Relaxed crystal structures

BaSc2In2O (P4/mmm), relaxed in r2SCAN:
{"group": "P4/mmm", "cell": {"a": 4.544, "c": 6.931}, "sites": [["Ba", "1d", 0.5, 0.5, 0.5], ["Sc", "2f", 0, 0.5, 0], ["In", "2g", 0, 0, 0.2931], ["O", "1c", 0.5, 0.5, 0]]}

Ba2Sc5In3O2 (I4/mmm), relaxed in r2SCAN:
{"group": "I4/mmm", "cell": {"a": 4.533, "c": 27.778}, "sites": [["Ba", "4e", 0, 0, 0.1975], ["Sc", "2a", 0, 0, 0], ["Sc", "8g", 0, 0.5, 0.0834], ["In", "2b", 0, 0, 0.5], ["In", "4e", 0, 0, 0.3464], ["O", "4e", 0, 0, 0.0762]]}

Ba2Sc8In2Si2O3 (I4/mmm), relaxed in r2SCAN:
{"group": "I4/mmm", "cell": {"a": 4.42, "c": 35.277}, "sites": [["Ba", "4e", 0, 0, 0.2134], ["Sc", "4c", 0, 0.5, 0], ["Sc", "4e", 0, 0, 0.0627], ["Sc", "8g", 0, 0.5, 0.1298], ["In", "4e", 0, 0, 0.4369], ["Si", "4e", 0, 0, 0.3205], ["O", "2a", 0, 0, 0], ["O", "4e", 0, 0, 0.124]]}

Ba2Sc8In2Ga2O3 (I4/mmm), relaxed in r2SCAN:
{"group": "I4/mmm", "cell": {"a": 4.455, "c": 35.669}, "sites": [["Ba", "4e", 0, 0, 0.2103], ["Sc", "4c", 0, 0.5, 0], ["Sc", "4e", 0, 0, 0.0618], ["Sc", "8g", 0, 0.5, 0.1275], ["In", "4e", 0, 0, 0.4381], ["Ga", "4e", 0, 0, 0.3235], ["O", "2a", 0, 0, 0], ["O", "4e", 0, 0, 0.1222]]}

Ba2CaSc4In3O2 (I4/mmm), relaxed in r2SCAN:
{"group": "I4/mmm", "cell": {"a": 4.584, "c": 27.833}, "sites": [["Ba", "4e", 0, 0, 0.1973], ["Ca", "2a", 0, 0, 0], ["Sc", "8g", 0, 0.5, 0.0861], ["In", "2b", 0, 0, 0.5], ["In", "4e", 0, 0, 0.3446], ["O", "4e", 0, 0, 0.0829]]}

Ra2Sc5In3O2 (I4/mmm), relaxed in r2SCAN:
{"group": "I4/mmm", "cell": {"a": 4.536, "c": 28.832}, "sites": [["Ra", "4e", 0, 0, 0.1966], ["Sc", "2a", 0, 0, 0], ["Sc", "8g", 0, 0.5, 0.0806], ["In", "2b", 0, 0, 0.5], ["In", "4e", 0, 0, 0.3522], ["O", "4e", 0, 0, 0.0731]]}

Ba2LaSc4In3O2 (I4/mmm), relaxed in r2SCAN:
{"group": "I4/mmm", "cell": {"a": 4.617, "c": 28.438}, "sites": [["Ba", "4e", 0, 0, 0.1993], ["La", "2a", 0, 0, 0], ["Sc", "8g", 0, 0.5, 0.0914], ["In", "2b", 0, 0, 0.5], ["In", "4e", 0, 0, 0.3418], ["O", "4e", 0, 0, 0.0866]]}

Ba2Y2Sc6In4O3 (I4/mmm), relaxed in r2SCAN:
{"group": "I4/mmm", "cell": {"a": 4.63, "c": 36.199}, "sites": [["Ba", "4e", 0, 0, 0.2099], ["Y", "4c", 0, 0.5, 0], ["Sc", "4e", 0, 0, 0.0628], ["Sc", "8g", 0, 0.5, 0.1254], ["In", "4e", 0, 0, 0.4359], ["In", "4e", 0, 0, 0.3218], ["O", "2a", 0, 0, 0], ["O", "4e", 0, 0, 0.1209]]}

Ba2Y2Sc6Zn2In2O3 (I4/mmm), relaxed in r2SCAN:
{"group": "I4/mmm", "cell": {"a": 4.58, "c": 35.82}, "sites": [["Ba", "4e", 0, 0, 0.2084], ["Y", "4c", 0, 0.5, 0], ["Sc", "4e", 0, 0, 0.0639], ["Sc", "8g", 0, 0.5, 0.1274], ["In", "4e", 0, 0, 0.4345], ["Zn", "4e", 0, 0, 0.3252], ["O", "2a", 0, 0, 0], ["O", "4e", 0, 0, 0.1231]]}

Ba2Y2Sc6In2Al2O3 (I4/mmm), relaxed in r2SCAN:
{"group": "I4/mmm", "cell": {"a": 4.602, "c": 35.938}, "sites": [["Ba", "4e", 0, 0, 0.2092], ["Y", "4c", 0, 0.5, 0], ["Sc", "4e", 0, 0, 0.0636], ["Sc", "8g", 0, 0.5, 0.1272], ["In", "4e", 0, 0, 0.4351], ["Al", "4e", 0, 0, 0.3227], ["O", "2a", 0, 0, 0], ["O", "4e", 0, 0, 0.1222]]}

Sr2Y2Sc6In4O3 (I4/mmm), relaxed in r2SCAN:
{"group": "I4/mmm", "cell": {"a": 4.603, "c": 35.007}, "sites": [["Sr", "4e", 0, 0, 0.2114], ["Y", "4c", 0, 0.5, 0], ["Sc", "4e", 0, 0, 0.0653], ["Sc", "8g", 0, 0.5, 0.1301], ["In", "4e", 0, 0, 0.4335], ["In", "4e", 0, 0, 0.315], ["O", "2a", 0, 0, 0], ["O", "4e", 0, 0, 0.126]]}

Ba2Y2Sc6In4O3 (I4/mmm), relaxed in r2SCAN:
{"group": "I4/mmm", "cell": {"a": 4.542, "c": 37.467}, "sites": [["Ba", "4e", 0, 0, 0.2114], ["Sc", "4c", 0, 0.5, 0], ["Y", "4e", 0, 0, 0.0625], ["Sc", "8g", 0, 0.5, 0.128], ["In", "4e", 0, 0, 0.4384], ["In", "4e", 0, 0, 0.3206], ["O", "2a", 0, 0, 0], ["O", "4e", 0, 0, 0.1239]]}

Ba2Y2Sc6In4O3 (I-4m2), relaxed in r2SCAN:
{"group": "I-4m2", "cell": {"a": 4.625, "c": 36.552}, "sites": [["Ba", "4e", 0, 0, 0.2113], ["Sc", "4f", 0, 0.5, 0.0001], ["Sc", "4e", 0, 0, 0.0587], ["Y", "4f", 0, 0.5, 0.1236], ["Sc", "4f", 0, 0.5, 0.877], ["In", "4e", 0, 0, 0.4413], ["In", "4e", 0, 0, 0.321], ["O", "2a", 0, 0, 0], ["O", "4e", 0, 0, 0.1171]]}

Ba2Y2Sc6In4O3 (I4mm), relaxed in r2SCAN:
{"group": "I4mm", "cell": {"a": 4.626, "c": 36.522}, "sites": [["Ba", "2a", 0, 0, 0.2159], ["Ba", "2a", 0, 0, 0.7938], ["Y", "4b", 0, 0.5, 0.124], ["Sc", "4b", 0, 0.5, -0.0014], ["Sc", "4b", 0, 0.5, 0.8775], ["Sc", "2a", 0, 0, 0.0571], ["Sc", "2a", 0, 0, 0.9397], ["In", "2a", 0, 0, 0.5572], ["In", "2a", 0, 0, 0.4395], ["In", "2a", 0, 0, 0.6824], ["In", "2a", 0, 0, 0.3252], ["O", "2a", 0, 0, -0.0015], ["O", "2a", 0, 0, 0.1164], ["O", "2a", 0, 0, 0.882]]}
